Relaxed surfaces of NaINiO6 (P312)

Miller indices refer to the conventional cell with roughly a = 4.9 Å, c = 5.1 Å. A slab's termination, or an adsorbate's site, needn't be the most stable one. Unless it was free, the lattice is the bulk crystal's, which may come from another functional.

A (0001) slab (6 I, 6 Na, 6 Ni and 36 O atoms), relaxed in r2SCAN+U:
54
Lattice="4.9339 0 0 0 8.5458 0 0 0 30.3916" pbc="T T F"
O 0.29 7.623 7.634
I 2.077 7.586 7.554
O 2.483 5.915 7.989
O 4.622 1.768 8.603
O 2.423 2.496 8.818
O 3.851 2.786 8.801
O 2.447 8.325 9.212
Na 2.412 4.605 9.932
Na 4.682 8.281 9.873
Ni 1.993 1.321 10.139
O 1.562 2.747 11.37
O 4.281 4.321 11.428
O 1.44 6.047 11.459
O 3.902 7.034 11.53
O 4.042 1.561 11.596
O 1.708 0.188 11.665
I 0.009 2.926 12.525
Ni 4.854 5.768 12.517
I 2.39 7.18 12.639
Ni 2.518 1.522 12.707
O 0.686 4.388 13.479
O 3.433 2.817 13.636
O 3.304 5.835 13.573
O 0.815 7.012 13.627
O 0.955 1.792 13.678
O 3.026 8.519 13.762
Na 0.027 0.075 15.178
Na 2.404 4.348 15.171
O 4.339 4.246 16.587
O 1.616 2.739 16.722
O 1.476 6.065 16.671
O 3.932 7.09 16.713
O 4.061 1.562 16.776
O 1.745 0.116 16.87
Ni 4.847 5.795 17.642
I 0.041 2.907 17.71
Ni 2.511 1.495 17.832
I 2.422 7.199 17.824
O 0.723 4.461 18.684
O 3.463 2.762 18.819
O 3.323 5.834 18.753
O 3.084 0.048 18.921
O 0.992 1.774 18.89
O 0.869 7.02 18.979
Ni 0.438 5.594 20.21
Na 0.02 0.332 20.417
Na 2.683 4.008 20.476
O 4.918 4.052 21.137
O 0.008 6.769 21.531
O 3.514 7.059 21.548
O 2.743 6.041 21.746
O 4.882 1.642 22.36
O 2.141 3.351 22.715
I 0.354 3.313 22.795

A (0001) slab (6 I, 6 Na, 6 Ni and 36 O atoms), relaxed in r2SCAN+U:
54
Lattice="4.9339 0 0 0 8.5458 0 0 0 30.3916" pbc="T T F"
O 0.264 7.631 7.636
I 2.051 7.581 7.553
O 2.448 5.906 7.985
O 4.571 1.78 8.613
O 3.789 2.799 8.733
O 2.361 2.49 8.801
O 2.429 8.317 9.21
Na 2.407 4.599 9.934
Na 4.662 8.295 9.874
Ni 1.982 1.318 10.134
O 1.565 2.743 11.376
O 4.276 4.318 11.43
O 1.44 6.046 11.457
O 3.901 7.033 11.526
O 4.04 1.562 11.594
O 1.707 0.19 11.663
I 0.008 2.926 12.528
Ni 4.853 5.768 12.515
I 2.39 7.179 12.637
Ni 2.516 1.524 12.708
O 0.686 4.389 13.479
O 3.435 2.814 13.641
O 3.301 5.834 13.571
O 0.813 7.013 13.623
O 0.955 1.792 13.681
O 3.027 8.516 13.76
Na 0.024 0.074 15.177
Na 2.407 4.347 15.172
O 4.339 4.243 16.589
O 1.618 2.74 16.726
O 1.476 6.065 16.668
O 3.93 7.087 16.708
O 4.064 1.561 16.778
O 1.745 0.117 16.87
Ni 4.849 5.797 17.641
I 0.041 2.906 17.712
Ni 2.512 1.495 17.834
I 2.423 7.199 17.821
O 0.724 4.463 18.686
O 3.464 2.761 18.823
O 3.325 5.835 18.755
O 3.089 0.045 18.919
O 0.991 1.773 18.892
O 0.866 7.016 18.973
Ni 0.449 5.591 20.215
Na 0.025 0.326 20.415
Na 2.703 4.022 20.475
O 0.002 4.044 21.139
O 0.071 6.763 21.548
O 3.576 7.072 21.616
O 2.794 6.053 21.736
O 4.917 1.633 22.364
O 2.167 3.358 22.713
I 0.38 3.308 22.796

A (0001) slab (3 I, 3 Na, 3 Ni and 18 O atoms), relaxed in r2SCAN+U with the first 9 atoms held:
27
Lattice="4.9339 0 0 -2.467 4.2729 0 0 0 28.8449" pbc="T T F"
Na 0 0 12.601
O 1.836 0.011 14.147
O 4.007 1.584 14.147
O 1.558 2.678 14.147
Ni 2.467 1.424 15.196
I 0 2.849 15.196
O 3.098 0.011 16.244
O 0.927 1.584 16.244
O 3.375 2.678 16.244
Na 0 0 7.85
O -0.955 1.674 8.809
O 1.495 2.609 8.809
O -0.54 4.263 8.809
Ni 2.467 1.424 9.897
I 0 2.849 9.948
O 3.144 0.002 10.944
O 0.897 1.55 10.944
O 3.361 2.722 10.944
Na 0 0 17.882
O 1.848 0.001 19.33
O 4.009 1.6 19.33
O 1.544 2.672 19.33
Ni 2.467 1.424 20.382
I 0 2.849 20.423
O 3.105 0.029 21.431
O 0.94 1.57 21.431
O 3.356 2.674 21.431

A (10-11) slab (4 I, 4 Na, 4 Ni and 24 O atoms), relaxed in r2SCAN+U with the first 14 atoms held:
36
Lattice="4.9339 0 0 2.467 6.723 0 0 0 28.1087" pbc="T T F"
Na 2.467 1.292 11.793
O 5.842 5.807 12.042
Ni 4.934 4.201 12.343
O 4.303 2.493 12.768
O 3.394 5.112 12.886
O 1.558 1.472 14.008
O 5.565 4.112 14.101
I 4.934 2.39 14.542
O 4.007 0.777 14.852
Na 2.467 5.299 15.092
O 3.375 3.091 15.341
Ni 2.467 1.485 15.642
O 4.303 6.5 16.067
O 0.927 2.396 16.185
O 6.616 6.564 7.263
I 2.515 0.788 7.646
O 4.112 5.943 8.12
O 0.919 1.602 8.417
Na 5.081 3.744 8.828
Ni 0.042 0.03 8.91
O 3.402 1.129 9.252
O 6.788 5.1 9.463
O 0.624 0.082 10.722
O 4.016 4.166 10.727
I 2.468 5.111 11.245
O 1.536 3.49 11.553
O 6.442 5.426 17.28
O 3.123 1.392 17.374
I 4.926 6.404 17.861
O 4.02 4.782 18.184
Na 4.877 2.542 18.313
O 0.95 0.424 18.655
Ni 2.454 5.508 18.882
O 5.898 6.414 19.466
O 2.13 3.958 19.73
O 5.946 3.636 20.218

A (2-1-12) slab (6 I, 6 Na, 6 Ni and 36 O atoms), relaxed in r2SCAN+U:
54
Lattice="7.1614 0 0 0 8.5458 0 0 0 26.5221" pbc="T T F"
O 0.929 5.964 7.56
O 7.027 8.46 7.579
O 1.896 6.701 8.159
I 0.136 1.462 8.694
Ni 0.24 7.137 8.808
Na 3.688 8.132 8.947
O 5.484 1.58 9.145
O 5.554 6.912 9.128
O 5.326 4.262 9.374
O 0.702 0.153 9.891
O 0.252 2.766 10.151
O 0.343 5.909 10.233
I 5.659 5.698 10.547
Ni 5.615 2.867 10.557
Na 1.994 4.328 10.706
O 3.772 2.686 10.944
O 3.804 5.9 10.933
O 3.583 8.545 11.179
O 5.922 4.262 11.75
O 5.75 1.593 11.925
O 5.751 6.981 11.933
Na 0.359 0.027 12.338
Ni 3.938 7.126 12.344
I 3.926 1.44 12.353
O 2.099 1.598 12.799
O 2.119 6.966 12.768
O 1.918 4.271 13.004
O 4.269 8.544 13.518
O 4.088 5.871 13.723
O 4.068 2.693 13.754
Ni 2.25 2.853 14.178
Na 5.828 4.299 14.184
I 2.261 5.713 14.169
O 0.436 2.708 14.589
O 0.437 5.866 14.597
O 0.265 8.535 14.772
O 2.605 4.272 15.343
O 2.383 1.627 15.589
O 2.415 6.959 15.578
Na 4.194 0.055 15.817
I 0.529 1.425 15.975
Ni 0.573 7.14 15.965
O 5.844 1.637 16.29
O 5.935 7.039 16.371
O 5.486 4.426 16.631
O 0.861 8.535 17.148
O 0.634 2.64 17.394
O 0.704 5.853 17.377
Na 2.499 3.859 17.575
Ni 5.947 2.864 17.714
I 6.051 5.735 17.828
O 4.291 2.428 18.363
O 6.322 4.187 18.943
O 5.258 1.691 18.962

A (11-21) slab (5 I, 5 Na, 5 Ni and 30 O atoms), relaxed in r2SCAN+U with the first 20 atoms held:
45
Lattice="7.1614 0 0 -2.0624 6.858 0 0 0 27.4141" pbc="T T F"
I -0.181 1.91 11.479
Ni 3.218 6.482 11.479
O 7.101 0.031 11.599
O 3.543 4.678 11.849
O 1.652 2.122 11.866
Na -0.363 5.594 12.593
O -0.303 2.213 13.337
O 2.893 6.524 13.32
O 1.384 4.282 13.587
Ni 1.518 2.421 13.707
I 3.218 4.707 13.707
O 3.339 2.828 13.827
O 1.843 0.617 14.077
O 5.052 4.919 14.094
Na 5.099 1.533 14.821
O 1.193 2.463 15.548
O 3.097 5.01 15.565
O 6.846 0.221 15.815
I 1.518 0.646 15.935
Ni 4.918 5.218 15.935
O 4.824 2.176 8.339
O 5.415 3.332 8.361
Na -1.999 6.775 8.607
O -0.298 5.446 8.846
I 1.57 5.914 9.139
Ni -0.191 3.614 9.193
O 1.758 4.083 9.15
O 0.213 1.855 9.621
O 3.421 6.113 9.664
Na 3.413 2.883 10.451
O 1.335 6.282 10.955
O -0.532 3.703 11.089
O 5.146 1.478 11.307
O -0.421 5.618 16.068
O 3.372 0.802 16.278
O 5.263 3.415 16.404
Na 1.445 4.314 16.952
O 4.593 5.347 17.728
O 1.434 1.015 17.77
Ni 3.248 1.198 18.084
O 3.094 3.155 18.273
I 4.918 3.513 18.26
O 5.014 1.59 18.353
O 0.569 5.516 18.873
O 1.439 6.435 18.867
